Relaxed surfaces of RuMgO4 (I41md)

Miller indices refer to the conventional cell with roughly a = 6.6 Å, c = 6.0 Å. A slab's termination, or an adsorbate's site, needn't be the most stable one. Unless it was free, the lattice is the bulk crystal's, which may come from another functional.

A (100) slab (8 Mg, 32 O and 8 Ru atoms, net moment 12 μB), relaxed in r2SCAN:
48
Lattice="6.044 0 0 0 6.5101 0 0 0 26.7945" pbc="T T F"
O 0.158 3.255 6.951
O 2.934 3.255 7.303
Ru 1.397 3.255 8.153
O 1.483 1.233 8.294
O 4.797 1.217 8.276
O 1.483 5.277 8.294
O 4.797 5.294 8.276
Mg 4.621 3.255 8.402
Mg 3.152 0 8.545
Ru 0.072 0 8.74
O 0.307 3.255 9.615
O 3.123 3.255 9.796
O 0.083 0 10.481
O 3.242 0 10.537
Mg 0.111 3.255 11.63
Ru 3.033 3.255 11.624
O 1.735 1.979 11.705
O 1.735 4.531 11.705
O 4.553 1.946 11.765
O 4.553 4.564 11.765
Mg 1.632 0 11.908
Ru 4.499 0 11.894
O 3.223 0 13.147
O 6.011 0 13.093
O 0.201 3.255 13.647
O 2.99 3.255 13.701
Ru 1.477 3.255 14.901
Mg 4.654 3.255 14.886
O 1.531 1.309 15.029
O 1.531 5.201 15.029
O 4.757 1.276 15.089
O 4.757 5.234 15.089
Ru 0.011 0 15.17
Mg 3.133 0 15.164
O 0.22 3.255 16.257
O 3.105 3.255 16.313
O 0.101 0 16.999
O 3.329 0 17.179
Ru 3.094 3.255 18.054
Mg 0.13 3.255 18.249
Mg 1.599 0 18.393
O 1.775 2.038 18.519
O 4.505 2.022 18.5
O 1.775 4.472 18.519
O 4.505 4.488 18.5
Ru 4.419 0 18.642
O 5.956 0 19.491
O 3.18 0 19.844
